Relaxed surfaces of HfTe3 (P21/m)

Miller indices refer to the conventional cell with roughly a = 5.9 Å, b = 3.9 Å, c = 10.2 Å, beta = 97.9°. A slab's termination, or an adsorbate's site, needn't be the most stable one. Unless it was free, the lattice is the bulk crystal's, which may come from another functional.

A (001) slab (4 Hf and 12 Te atoms), relaxed in r2SCAN+rVV10:
16
Lattice="3.9183 0 0 0 5.8913 0 0 0 31.8421" pbc="T T F"
Te 2.939 0.776 7.538
Te 2.939 3.571 7.522
Hf 0.98 2.179 9.217
Te 0.98 5.122 10.36
Te 2.939 2.181 11.403
Hf 2.939 5.122 12.552
Te 0.98 0.651 14.202
Te 0.98 3.726 14.253
Te 2.939 2.165 17.59
Te 2.939 5.241 17.64
Hf 0.98 0.77 19.29
Te 0.98 3.71 20.439
Te 2.939 0.769 21.482
Hf 2.939 3.712 22.625
Te 0.98 2.321 24.32
Te 0.98 5.115 24.304

A (10-3) slab (8 Hf and 24 Te atoms), relaxed in r2SCAN+rVV10 with the first 16 atoms held:
32
Lattice="3.9183 0 0 0 19.1268 0 0 0 29.9871" pbc="T T F"
Te 0.98 14.465 12.148
Te 2.939 0.527 12.226
Hf 2.939 16.545 12.787
Te 2.939 6.398 13.164
Te 0.98 11.836 13.715
Hf 0.98 1.689 14.092
Te 2.939 3.769 14.731
Te 0.98 17.706 14.654
Te 0.98 9.46 15.256
Te 2.939 14.649 15.333
Hf 2.939 11.54 15.895
Te 2.939 1.393 16.272
Te 0.98 6.831 16.823
Hf 0.98 15.81 17.2
Te 0.98 12.702 17.762
Te 2.939 17.89 17.839
Te 0.98 2.848 7.559
Te 0.98 0.393 8.856
Te 2.939 5.452 9.075
Hf 2.939 2.43 9.691
Te 0.98 16.849 10.63
Hf 0.98 6.37 11.011
Te 2.939 8.55 11.298
Te 0.98 3.479 11.604
Te 2.939 9.75 18.383
Te 0.98 4.678 18.689
Hf 2.939 6.859 18.976
Te 2.939 15.507 19.357
Hf 0.98 10.799 20.296
Te 0.98 7.777 20.913
Te 2.939 12.835 21.132
Te 2.939 10.381 22.428

A (102) slab (6 Hf and 18 Te atoms), relaxed in r2SCAN+rVV10:
24
Lattice="3.9183 0 0 0 16.6203 0 0 0 27.3748" pbc="T T F"
Te 2.939 5.537 7.549
Te 0.98 2.801 8.804
Te 2.939 7.862 9.053
Hf 0.98 5.766 9.706
Hf 2.939 1.727 10.634
Te 0.98 16.124 10.715
Te 2.939 10.417 11.027
Te 2.939 4.55 11.52
Te 0.98 7.479 12.374
Te 0.98 1.407 12.773
Te 2.939 12.598 12.754
Hf 0.98 10.46 13.233
Hf 2.939 6.16 14.141
Te 0.98 4.022 14.621
Te 2.939 15.214 14.602
Te 2.939 9.141 15
Te 0.98 12.07 15.854
Te 0.98 6.203 16.348
Te 2.939 0.496 16.66
Hf 0.98 14.894 16.74
Hf 2.939 10.854 17.669
Te 0.98 8.758 18.322
Te 2.939 13.819 18.571
Te 0.98 11.083 19.826
